Relaxed structures from a DFT study of interstitial B at the coincidence interface of RuAl(110) with Si-terminated 3C-SiC(111)

They can include metastable forms and reference structures, such as a clean host or a free molecule. Learned potentials proposed many of the starting structures, and made any amorphous part.

A periodic cell (Al78BC80Ru78Si80), relaxed in r2SCAN with the first 66 atoms held:
317
Lattice="-8.9482 8.4365 0 -5.9655 -12.6547 0 -0.5415 -0.1772 22.9711" pbc="T T T"
Si -8.289 -10.577 20.204
Si -5.266 -9.76 20.234
Si -10.53 -8.459 20.198
Si -4.512 -6.818 20.2
Si -12.781 -6.377 20.186
Si -9.772 -5.571 20.23
Si -6.78 -4.674 20.187
Si -14.988 -4.277 20.176
Si -3.815 -3.89 20.176
Si -11.979 -3.455 20.225
Si -9.026 -2.583 20.207
Si -6.049 -1.75 20.206
Si -3.044 -0.958 20.249
Si -11.249 -0.465 20.199
Si -8.294 0.38 20.213
Si -5.274 1.254 20.211
Si -10.504 2.497 20.154
Si -7.533 3.328 20.23
Si -9.776 5.386 20.202
Si -7.515 -7.658 20.253
C -7.003 -9.369 20.807
C -9.242 -7.257 20.842
C -3.278 -5.556 20.793
C -11.516 -5.171 20.834
C -8.513 -4.281 20.769
C -5.529 -3.414 20.829
C -2.553 -2.675 20.818
C -10.742 -2.168 20.755
C -12.961 -0.067 20.777
C -10.011 0.809 20.804
C -7.011 1.589 20.839
C -9.258 3.713 20.79
C -6.299 4.602 20.774
C -8.579 6.693 20.828
C -6.235 -6.356 20.936
C -13.73 -3.068 20.883
C -7.768 -1.312 20.882
C -4.812 -0.457 20.858
C -1.851 0.372 20.894
C -4.04 2.533 20.858
Ru -6.372 -0.106 22.499
Ru -6.388 -4.475 22.636
Ru -15.377 -4.432 22.608
Ru -3.488 -0.151 22.619
Ru -9.481 -8.559 22.699
Ru -6.478 -8.618 22.744
Ru -3.326 -4.41 22.695
Ru -9.369 -4.341 22.678
Ru -9.439 -0.077 22.74
Al -11.008 1.851 22.734
Al -10.937 -6.439 22.801
Ru -12.351 -4.352 22.76
Al -4.968 -2.362 22.795
Al -2.024 -2.256 22.817
Al -10.909 -2.214 22.808
Al -7.884 -2.237 22.832
Al -7.847 1.945 22.787
Ru -6.439 4.141 22.818
Al -7.944 6.161 22.79
Al -7.885 -10.7 22.891
Al -7.975 -6.51 22.857
Al -4.991 -6.472 22.894
Al -13.923 -2.303 22.874
Ru -12.575 -0.149 22.872
Al -4.851 2.02 22.853
Ru -9.382 3.953 22.886
Al -7.375 -4.185 1.829
Al -4.396 -4.204 1.832
Ru -5.885 -2.085 1.835
Al -4.426 0.019 1.849
Ru -8.904 2.177 1.82
Ru -8.889 6.321 1.834
Ru -5.911 -10.548 1.909
Al -10.325 -8.412 1.902
Al -7.419 -8.41 1.861
Ru -11.864 -6.304 1.895
Ru -8.903 -6.271 1.891
Ru -5.924 -6.303 1.929
Al -13.365 -4.203 1.897
Al -10.408 -4.17 1.909
Ru -11.876 -2.06 1.886
Ru -8.873 -2.087 1.858
Ru -2.939 -2.064 1.862
Al -10.335 0.018 1.904
Al -7.379 0.027 1.859
Al -1.404 0 1.887
Ru -11.872 2.102 1.902
Ru -5.881 2.126 1.854
Ru -2.899 2.097 1.906
Al -4.485 -8.422 1.984
Al -7.355 4.246 1.984
Al -10.459 4.253 1.951
Al -7.388 -10.544 4.038
Ru -8.874 -8.423 3.986
Ru -5.939 -8.426 4.021
Al -10.384 -6.304 4.008
Al -7.41 -6.3 4.015
Al -4.423 -6.315 4.033
Ru -14.858 -4.213 3.993
Ru -11.891 -4.198 3.994
Ru -8.885 -4.187 3.966
Ru -5.902 -4.191 3.958
Ru -2.96 -4.2 3.994
Al -13.371 -2.086 4.026
Al -10.389 -2.079 3.99
Al -7.393 -2.08 3.982
Al -4.41 -2.082 3.999
Al -1.441 -2.096 3.995
Ru -11.874 0.031 4.012
Ru -8.885 0.034 3.974
Ru -5.906 0.018 3.958
Ru -2.922 0.01 3.988
Al -10.381 2.134 4.007
Al -7.418 2.133 3.976
Al -4.414 2.122 4.005
Ru -8.909 4.237 3.994
Ru -5.888 4.233 3.989
Al -7.413 6.336 3.993
Al -10.386 -4.196 6.049
Al -10.384 -8.426 6.069
Al -7.4 -8.433 6.113
Al -4.432 -8.413 6.11
Ru -11.898 -6.304 6.102
Ru -8.888 -6.308 6.109
Ru -5.924 -6.313 6.145
Al -13.391 -4.197 6.101
Al -7.406 -4.193 6.054
Al -4.427 -4.204 6.105
Ru -11.884 -2.076 6.133
Ru -8.912 -2.083 6.085
Ru -5.903 -2.102 6.099
Ru -2.921 -2.096 6.149
Al -10.394 0.03 6.096
Al -7.405 0.017 6.072
Al -4.421 0.007 6.072
Al -1.435 0.009 6.112
Ru -11.885 2.14 6.142
Ru -8.91 2.138 6.13
Ru -5.93 2.118 6.084
Ru -2.93 2.101 6.121
Al -10.419 4.234 6.082
Al -7.404 4.231 6.056
Ru -8.909 6.332 6.136
Ru -5.903 -10.532 6.156
Ru -8.918 -4.21 8.136
Al -7.423 -2.097 8.133
Ru -5.94 4.233 8.143
Al -7.398 -10.548 8.229
Ru -8.899 -8.433 8.16
Al -10.388 -6.324 8.174
Ru -14.874 -4.234 8.238
Ru -11.864 -4.218 8.166
Ru -5.951 -4.242 8.192
Al -10.417 -2.067 8.22
Al -4.414 -2.127 8.243
Ru -8.902 0.034 8.187
Ru -5.895 0.002 8.166
Ru -2.955 -0.025 8.236
Ru -11.903 0.072 8.235
Al -7.4 2.11 8.227
Al -4.474 2.115 8.159
Ru -8.923 4.244 8.171
Ru -5.913 -8.388 8.25
Al -7.434 -6.329 8.276
Al -4.438 -6.3 8.292
Ru -2.929 -4.193 8.257
Al -13.343 -2.085 8.277
Al -1.446 -2.09 8.334
Al -10.401 2.128 8.293
Al -7.43 6.357 8.261
Al -10.368 -8.456 10.144
Al -7.5 4.212 10.093
Al -7.446 -8.496 10.194
Al -7.536 -4.204 10.182
Al -4.524 -4.212 10.157
Al -13.255 -4.136 10.183
Al -10.361 -4.147 10.196
Al -7.326 0.025 10.185
Al -10.428 0.054 10.221
Al -10.297 4.204 10.205
Al -4.444 -8.45 10.28
Ru -8.876 -2.072 10.27
Ru -5.99 -2.112 10.265
Al -4.48 -0.064 10.277
Al -1.509 0.033 10.252
Ru -2.952 2.099 10.308
Ru -5.892 -10.558 10.37
Ru -11.925 -6.42 10.362
Ru -9.037 -6.309 10.366
Ru -5.849 2.144 10.368
Ru -11.818 -2.073 10.456
Ru -8.85 2.049 10.521
Ru -11.987 2.19 10.619
Ru -8.868 6.552 10.739
Ru -6.088 -6.286 10.817
Ru -2.915 -2.301 10.846
B -6.006 4.435 11.636
Si -10.402 2.406 12.518
Si -7.664 3.18 12.527
Si -8.285 -10.549 12.584
Si -5.349 -9.777 12.585
Si -7.553 -7.576 12.649
Si -4.493 -6.824 12.601
Si -12.709 -6.304 12.588
Si -9.727 -5.5 12.573
Si -15.001 -4.184 12.606
Si -3.844 -3.774 12.647
Si -11.984 -3.285 12.621
Si -9.027 -2.53 12.615
Si -6.06 -1.646 12.579
Si -11.31 -0.578 12.642
Si -5.347 1.338 12.622
Si -9.802 5.446 12.643
Si -6.771 -4.62 12.676
Si -3.113 -0.768 12.694
Si -8.338 0.48 12.652
Si -10.401 -8.519 12.79
C -3.267 -5.501 13.132
C -6.261 -6.343 13.206
C -11.475 -5.041 13.226
C -2.575 -2.513 13.208
C -8.511 6.727 13.166
C -7.06 -9.279 13.283
C -9.263 -7.179 13.323
C -8.507 -4.233 13.285
C -5.544 -3.361 13.291
C -13.739 -2.991 13.313
C -7.785 -1.242 13.271
C -4.832 -0.378 13.289
C -13.034 -0.073 13.273
C -1.81 0.421 13.289
C -10.076 0.749 13.314
C -9.306 3.774 13.279
C -6.324 4.599 13.258
C -10.717 -2.164 13.407
C -7.055 1.657 13.379
C -4.037 2.477 13.384
Si -3.289 -5.535 15.102
Si -11.501 -5.08 15.139
Si -8.526 6.709 15.13
Si -7.048 -9.298 15.17
Si -9.268 -7.196 15.21
Si -6.274 -6.365 15.156
Si -8.522 -4.238 15.17
Si -5.55 -3.388 15.168
Si -13.751 -2.986 15.178
Si -2.587 -2.545 15.155
Si -10.75 -2.15 15.232
Si -7.788 -1.271 15.166
Si -4.818 -0.414 15.175
Si -13.016 -0.056 15.159
Si -1.816 0.406 15.176
Si -10.039 0.781 15.179
Si -7.048 1.664 15.216
Si -4.043 2.494 15.236
Si -9.286 3.758 15.155
Si -6.291 4.583 15.152
C -5.026 -5.101 15.736
C -11.028 4.188 15.741
C -6.538 -10.994 15.799
C -8.765 -8.885 15.838
C -5.791 -8.051 15.793
C -11.022 -6.784 15.77
C -8.005 -5.938 15.789
C -13.253 -4.692 15.766
C -10.253 -3.852 15.827
C -7.275 -2.975 15.794
C -4.303 -2.123 15.782
C -12.503 -1.735 15.814
C -1.315 -1.309 15.759
C -9.508 -0.883 15.833
C -6.538 -0.026 15.83
C -3.542 0.799 15.835
C -11.774 1.223 15.768
C -8.796 2.07 15.798
C -5.789 2.92 15.822
C -8.027 5.018 15.756
Si -6.539 -10.997 17.686
Si -8.768 -8.885 17.718
Si -5.785 -8.063 17.698
Si -11.023 -6.792 17.676
Si -8.014 -5.952 17.694
Si -5.035 -5.114 17.652
Si -13.253 -4.689 17.667
Si -10.261 -3.85 17.709
Si -7.279 -2.986 17.683
Si -4.303 -2.146 17.683
Si -12.498 -1.735 17.696
Si -1.321 -1.32 17.678
Si -9.514 -0.882 17.698
Si -6.538 -0.029 17.707
Si -3.55 0.801 17.713
Si -11.764 1.213 17.665
Si -8.779 2.061 17.681
Si -5.79 2.925 17.698
Si -11.025 4.172 17.654
Si -8.032 5.006 17.671
C -8.269 -10.592 18.326
C -5.28 -9.766 18.321
C -10.509 -8.47 18.303
C -7.503 -7.629 18.343
C -4.544 -6.794 18.301
C -12.768 -6.377 18.291
C -9.761 -5.549 18.32
C -6.762 -4.69 18.29
C -14.999 -4.264 18.291
C -3.807 -3.845 18.274
C -12.01 -3.44 18.314
C -9 -2.578 18.317
C -6.03 -1.727 18.32
C -3.055 -0.9 18.338
C -11.249 -0.468 18.292
C -8.27 0.375 18.323
C -5.278 1.234 18.327
C -10.519 2.478 18.27
C -7.527 3.313 18.311
C -9.769 5.423 18.283

A periodic cell (Al78BC80Ru78Si80), relaxed in r2SCAN with the first 66 atoms held:
317
Lattice="-8.9482 8.4365 0 -5.9655 -12.6547 0 -0.5415 -0.1772 22.9711" pbc="T T T"
Si -8.289 -10.577 20.204
Si -5.266 -9.76 20.234
Si -10.53 -8.459 20.198
Si -4.512 -6.818 20.2
Si -12.781 -6.377 20.186
Si -9.772 -5.571 20.23
Si -6.78 -4.674 20.187
Si -14.988 -4.277 20.176
Si -3.815 -3.89 20.176
Si -11.979 -3.455 20.225
Si -9.026 -2.583 20.207
Si -6.049 -1.75 20.206
Si -3.044 -0.958 20.249
Si -11.249 -0.465 20.199
Si -8.294 0.38 20.213
Si -5.274 1.254 20.211
Si -10.504 2.497 20.154
Si -7.533 3.328 20.23
Si -9.776 5.386 20.202
Si -7.515 -7.658 20.253
C -7.003 -9.369 20.807
C -9.242 -7.257 20.842
C -3.278 -5.556 20.793
C -11.516 -5.171 20.834
C -8.513 -4.281 20.769
C -5.529 -3.414 20.829
C -2.553 -2.675 20.818
C -10.742 -2.168 20.755
C -12.961 -0.067 20.777
C -10.011 0.809 20.804
C -7.011 1.589 20.839
C -9.258 3.713 20.79
C -6.299 4.602 20.774
C -8.579 6.693 20.828
C -6.235 -6.356 20.936
C -13.73 -3.068 20.883
C -7.768 -1.312 20.882
C -4.812 -0.457 20.858
C -1.851 0.372 20.894
C -4.04 2.533 20.858
Ru -6.372 -0.106 22.499
Ru -6.388 -4.475 22.636
Ru -15.377 -4.432 22.608
Ru -3.488 -0.151 22.619
Ru -9.481 -8.559 22.699
Ru -6.478 -8.618 22.744
Ru -3.326 -4.41 22.695
Ru -9.369 -4.341 22.678
Ru -9.439 -0.077 22.74
Al -11.008 1.851 22.734
Al -10.937 -6.439 22.801
Ru -12.351 -4.352 22.76
Al -4.968 -2.362 22.795
Al -2.024 -2.256 22.817
Al -10.909 -2.214 22.808
Al -7.884 -2.237 22.832
Al -7.847 1.945 22.787
Ru -6.439 4.141 22.818
Al -7.944 6.161 22.79
Al -7.885 -10.7 22.891
Al -7.975 -6.51 22.857
Al -4.991 -6.472 22.894
Al -13.923 -2.303 22.874
Ru -12.575 -0.149 22.872
Al -4.851 2.02 22.853
Ru -9.382 3.953 22.886
Al -7.37 -4.188 1.827
Al -4.39 -4.208 1.834
Ru -5.881 -2.09 1.835
Al -4.425 0.015 1.843
Ru -8.901 2.176 1.822
Ru -8.886 6.315 1.833
Ru -5.906 -10.551 1.905
Al -10.323 -8.416 1.902
Al -7.414 -8.413 1.861
Ru -11.86 -6.308 1.893
Ru -8.899 -6.276 1.886
Ru -5.918 -6.307 1.927
Al -13.361 -4.206 1.894
Al -10.402 -4.174 1.906
Ru -11.871 -2.062 1.884
Ru -8.868 -2.089 1.856
Ru -2.935 -2.068 1.861
Al -10.33 0.016 1.903
Al -7.376 0.025 1.857
Al -1.398 -0.003 1.883
Ru -11.867 2.1 1.901
Ru -5.88 2.123 1.853
Ru -2.897 2.092 1.903
Al -4.479 -8.424 1.982
Al -10.454 4.249 1.95
Al -7.352 4.242 1.985
Al -7.377 -10.549 4.026
Ru -8.868 -8.432 3.98
Ru -5.924 -8.429 4.016
Al -10.373 -6.313 4.001
Al -7.4 -6.308 4.005
Al -4.407 -6.319 4.034
Ru -14.848 -4.221 3.985
Ru -11.879 -4.208 3.987
Ru -8.875 -4.192 3.962
Ru -5.89 -4.196 3.956
Ru -2.946 -4.205 4
Al -13.36 -2.094 4.018
Al -10.379 -2.086 3.989
Al -7.383 -2.087 3.979
Al -4.403 -2.091 3.999
Al -1.433 -2.102 3.994
Ru -11.863 0.024 4.011
Ru -8.878 0.029 3.974
Ru -5.901 0.012 3.954
Ru -2.919 0.004 3.975
Al -10.372 2.128 4.009
Al -7.41 2.128 3.978
Al -4.412 2.116 4
Ru -8.903 4.231 3.996
Ru -5.883 4.227 3.993
Al -7.407 6.329 3.99
Al -10.374 -4.205 6.043
Al -7.386 -4.203 6.046
Ru -5.893 -10.542 6.139
Al -10.37 -8.433 6.069
Al -7.391 -8.443 6.098
Al -4.408 -8.42 6.109
Ru -11.883 -6.314 6.088
Ru -8.869 -6.317 6.09
Ru -5.911 -6.324 6.133
Al -13.369 -4.209 6.09
Al -4.412 -4.219 6.107
Ru -11.87 -2.088 6.124
Ru -8.893 -2.092 6.085
Ru -5.891 -2.11 6.098
Ru -2.91 -2.113 6.146
Al -10.38 0.018 6.099
Al -7.394 0.01 6.072
Al -4.409 -0.003 6.06
Al -1.435 -0.003 6.081
Ru -11.86 2.13 6.149
Ru -8.896 2.13 6.137
Ru -5.922 2.113 6.087
Ru -2.919 2.094 6.101
Al -10.387 4.226 6.109
Al -7.406 4.225 6.065
Ru -8.897 6.328 6.131
Al -10.358 -6.337 8.135
Ru -8.894 -4.222 8.12
Al -7.408 -2.106 8.143
Al -4.446 2.103 8.132
Ru -5.928 4.233 8.147
Al -7.396 -10.561 8.197
Ru -8.882 -8.448 8.155
Ru -5.903 -8.404 8.234
Ru -5.936 -4.26 8.19
Ru -14.878 -4.24 8.205
Ru -11.842 -4.207 8.162
Al -4.403 -2.152 8.241
Al -13.342 -2.098 8.244
Al -10.383 -2.076 8.208
Ru -8.886 0.027 8.192
Ru -5.874 -0.022 8.15
Ru -2.938 -0.05 8.217
Al -7.381 2.107 8.235
Ru -8.873 4.236 8.225
Al -7.401 6.336 8.244
Al -7.42 -6.343 8.266
Al -4.417 -6.313 8.271
Ru -2.907 -4.211 8.264
Al -1.424 -2.125 8.321
Ru -11.878 0.039 8.254
Al -10.367 2.122 8.312
Al -10.397 -8.482 10.112
Al -13.31 -4.269 10.087
Al -7.442 -8.492 10.183
Al -4.431 -8.398 10.234
Al -7.525 -4.214 10.172
Al -4.505 -4.23 10.151
Al -10.306 -4.135 10.174
Al -10.4 0.037 10.232
Al -7.301 0.006 10.188
Al -1.477 -0.001 10.215
Al -10.269 4.182 10.217
Al -7.357 4.227 10.192
Ru -11.811 -6.341 10.335
Ru -8.874 -2.071 10.287
Ru -5.978 -2.134 10.271
Al -4.444 -0.111 10.267
Ru -5.777 2.068 10.335
Ru -2.928 2.078 10.286
Ru -5.86 -10.554 10.401
Ru -9.043 -6.337 10.369
Ru -11.882 -2.149 10.519
Ru -8.789 2.05 10.536
Ru -11.957 2.176 10.623
Ru -8.848 6.434 10.716
Ru -6.065 -6.29 10.798
Ru -2.906 -2.31 10.843
B -13.481 -2.737 11.762
Si -12.73 -6.382 12.536
Si -10.401 2.405 12.527
Si -8.35 -10.526 12.579
Si -5.489 -9.591 12.624
Si -7.637 -7.538 12.631
Si -4.507 -6.799 12.59
Si -9.724 -5.528 12.575
Si -15.067 -4.219 12.575
Si -3.851 -3.767 12.646
Si -8.991 -2.521 12.62
Si -6.062 -1.642 12.581
Si -11.324 -0.575 12.646
Si -5.37 1.334 12.621
Si -7.612 3.253 12.617
Si -10.583 -8.477 12.677
Si -6.777 -4.617 12.671
Si -11.772 -3.352 12.668
Si -3.128 -0.769 12.684
Si -8.34 0.487 12.655
Si -9.804 5.43 12.657
C -3.279 -5.493 13.136
C -6.295 -6.344 13.2
C -11.486 -5.088 13.229
C -2.579 -2.509 13.208
C -8.518 6.739 13.163
C -7.148 -9.244 13.314
C -9.333 -7.205 13.326
C -8.515 -4.236 13.285
C -5.55 -3.359 13.292
C -13.734 -2.985 13.287
C -7.776 -1.233 13.284
C -4.839 -0.376 13.291
C -13.057 -0.054 13.286
C -1.836 0.441 13.28
C -10.087 0.743 13.318
C -4.087 2.522 13.348
C -9.319 3.761 13.301
C -6.358 4.587 13.262
C -10.679 -2.138 13.443
C -7.071 1.656 13.393
Si -3.3 -5.529 15.105
Si -11.506 -5.094 15.147
Si -8.54 6.713 15.127
Si -7.079 -9.284 15.191
Si -9.297 -7.204 15.2
Si -6.291 -6.363 15.15
Si -8.526 -4.243 15.169
Si -5.557 -3.386 15.169
Si -13.734 -2.972 15.176
Si -2.595 -2.542 15.155
Si -7.785 -1.267 15.174
Si -4.823 -0.411 15.175
Si -13.026 -0.041 15.172
Si -1.827 0.413 15.169
Si -10.044 0.785 15.186
Si -7.055 1.663 15.224
Si -4.071 2.514 15.21
Si -9.303 3.758 15.168
Si -6.323 4.598 15.157
Si -10.736 -2.142 15.26
C -5.038 -5.102 15.735
C -11.043 4.192 15.749
C -6.533 -10.988 15.776
C -8.788 -8.883 15.846
C -5.804 -8.047 15.797
C -11.038 -6.784 15.787
C -8.022 -5.945 15.784
C -13.26 -4.681 15.75
C -10.26 -3.855 15.828
C -7.282 -2.976 15.796
C -4.31 -2.12 15.782
C -12.5 -1.725 15.81
C -1.326 -1.299 15.756
C -9.504 -0.875 15.847
C -6.539 -0.025 15.839
C -3.552 0.816 15.819
C -11.781 1.228 15.772
C -8.805 2.071 15.807
C -5.806 2.929 15.826
C -8.055 5.028 15.773
Si -6.539 -10.995 17.68
Si -8.78 -8.884 17.721
Si -5.792 -8.059 17.702
Si -11.031 -6.79 17.682
Si -8.023 -5.953 17.691
Si -5.042 -5.112 17.652
Si -13.259 -4.684 17.665
Si -10.264 -3.852 17.712
Si -7.283 -2.987 17.684
Si -4.308 -2.144 17.683
Si -12.501 -1.732 17.701
Si -1.329 -1.317 17.677
Si -9.513 -0.878 17.707
Si -6.539 -0.028 17.712
Si -3.556 0.809 17.704
Si -11.768 1.217 17.668
Si -8.784 2.063 17.686
Si -5.798 2.928 17.698
Si -11.033 4.175 17.659
Si -8.046 5.011 17.676
C -8.27 -10.591 18.32
C -5.283 -9.764 18.318
C -10.517 -8.469 18.308
C -7.51 -7.629 18.343
C -4.549 -6.793 18.301
C -12.776 -6.372 18.291
C -9.766 -5.549 18.323
C -6.769 -4.691 18.288
C -15.003 -4.261 18.286
C -3.814 -3.843 18.275
C -12.013 -3.438 18.311
C -9.004 -2.577 18.317
C -6.034 -1.727 18.321
C -3.061 -0.894 18.334
C -11.252 -0.466 18.292
C -8.271 0.378 18.328
C -5.281 1.237 18.328
C -10.524 2.481 18.272
C -7.533 3.317 18.313
C -9.779 5.427 18.288
